Relaxed structures from a DFT study of the aqueous cleavage of the In-O bond of In(OH)2(H2O)-OIn(OH)2(H2O) (a cluster model of In2O3) by HF; 3 further explicit waters

They can include metastable forms and fragments. Learned potentials proposed many of the starting structures.

The reactants' complex (1 F, 15 H, 2 In and 10 O atoms, singlet), relaxed in B3LYP-D4 in a continuum of water:
28
pbc="F F F"
O -1.352 -1.521 1.628
In 0.374 -0.064 1.826
O 2.054 1.23 1.717
O -0.821 1.49 0.868
O 1.109 -1.144 0.114
In 1.245 -0.061 -1.73
O 2.944 0.965 -0.649
O 2.337 -0.745 -3.32
O -0.578 -1.179 -2.472
F -2.335 -1.449 -0.697
O 0.27 -0.487 3.836
O 0.126 1.686 -1.53
O -3.311 0.824 0.135
H -2.077 -1.335 2.246
H 2.708 0.996 2.392
H -1.779 1.25 0.722
H -0.455 1.632 -0.08
H 2.646 1.12 0.334
H 3.265 -0.494 -3.195
H -0.376 -2.061 -2.82
H -1.292 -1.307 -1.756
H 3.154 1.838 -1.018
H 0.916 0.066 4.303
H -1.757 -1.523 0.698
H -0.631 1.675 -2.135
H -3.04 -0.063 -0.226
H 0.615 -1.968 -0.022
H -3.96 0.631 0.829

The products' complex (1 F, 15 H, 2 In and 10 O atoms, singlet), relaxed in B3LYP-D4 in a continuum of water:
28
pbc="F F F"
O 2.958 1.48 -2.634
In 1.402 0.89 -1.429
O 0.213 2.446 -0.68
O -0.043 -0.298 -2.383
O 2.082 -0.28 0.143
In -1.449 -0.549 1.291
O -1.305 1.616 1.132
O -3.237 -1.34 1.888
O -2.099 -0.448 -0.839
F -0.42 -0.319 3.104
O 1.812 1.054 2.609
O 0.155 -1.831 0.664
O -0.015 -2.908 -1.783
H 2.622 2.062 -3.333
H 0.762 3.171 -0.344
H -0.215 -0.001 -3.289
H -0.01 -2.32 -0.191
H -0.998 2.006 1.968
H -3.23 -1.47 2.848
H -2.709 0.287 -1.008
H -1.322 -0.339 -1.495
H -0.871 -3.285 -2.035
H 2.109 0.255 0.969
H 1.006 0.544 2.869
H 0.99 -1.234 0.465
H 2.483 0.82 3.266
H -0.017 -1.984 -2.153
H -0.655 1.977 0.381

An intermediate (1 F, 15 H, 2 In and 10 O atoms, singlet), relaxed in B3LYP-D4 in a continuum of water:
28
pbc="F F F"
O 2.394 -0.692 -1.568
In 1.202 1.22 -1.187
O 2.116 1.389 0.681
O -0.207 2.896 -0.648
O -0.48 -0.052 -1.018
In -1.43 -0.342 0.96
O 0.481 0.035 2.148
O -1.847 1.733 0.883
O -3.421 -0.666 -0.237
F -2.469 -0.641 2.754
O 1.751 2.131 -2.94
O -0.973 -2.387 0.694
O 1.558 -2.609 0.034
H 2.091 -1.437 -0.958
H 2.103 2.311 0.979
H -0.695 3.239 -1.413
H -0.914 2.477 -0.005
H 1.166 0.574 1.611
H -1.872 2.114 1.772
H -3.793 -1.555 -0.118
H -4.129 -0.054 0.025
H 0.919 -0.8 2.377
H 2.331 1.537 -3.441
H 3.346 -0.583 -1.411
H -1.183 -2.883 1.5
H 0.581 -2.55 0.294
H -0.295 -0.921 -1.406
H 1.669 -3.486 -0.362

An intermediate (1 F, 15 H, 2 In and 10 O atoms, singlet), relaxed in B3LYP-D4 in a continuum of water:
28
pbc="F F F"
O 0.226 -3.539 1.841
In -0.784 -1.939 1.095
O -1.783 -2.177 -0.696
O -1.784 -0.559 2.26
O 0.629 -0.535 0.162
In -0.302 1.536 -0.87
O -2.113 0.294 -1.35
O 0.611 0.891 -2.66
O -1.297 1.72 1.14
F -1.364 3.184 -1.566
O 1.695 -1.383 -2.03
O 1.331 2.549 0.008
O 2.256 0.783 1.677
H 0.404 -3.393 2.784
H -2.609 -2.674 -0.586
H -1.504 -0.609 3.187
H 2.66 -1.317 -2.094
H -2.903 0.617 -0.888
H -0.057 0.806 -3.357
H -1.478 0.842 1.628
H -0.762 2.26 1.743
H 3.197 0.597 1.535
H 1.32 -0.152 0.804
H 1.331 -0.517 -2.412
H 1.955 2.818 -0.683
H 1.135 -0.959 -0.614
H 2.028 1.556 1.062
H -2.039 -0.699 -1.121
